Relaxed crystal structures

FeRuP4 (P2/m), relaxed in r2SCAN:
{"group": "P2/m", "cell": {"a": 5.024, "b": 2.82, "c": 5.771, "beta": 90.04}, "sites": [["Ru", "1a", 0, 0, 0], ["Fe", "1h", 0.5, 0.5, 0.5], ["P", "2m", 0.1753, 0, 0.3779], ["P", "2n", 0.6585, 0.5, 0.1349]]}

TaRuP (F-43m), relaxed in r2SCAN:
{"group": "F-43m", "cell": {"a": 5.82}, "sites": [["Ta", "4a", 0, 0, 0], ["P", "4b", 0.5, 0.5, 0.5], ["Ru", "4c", 0.25, 0.25, 0.25]]}
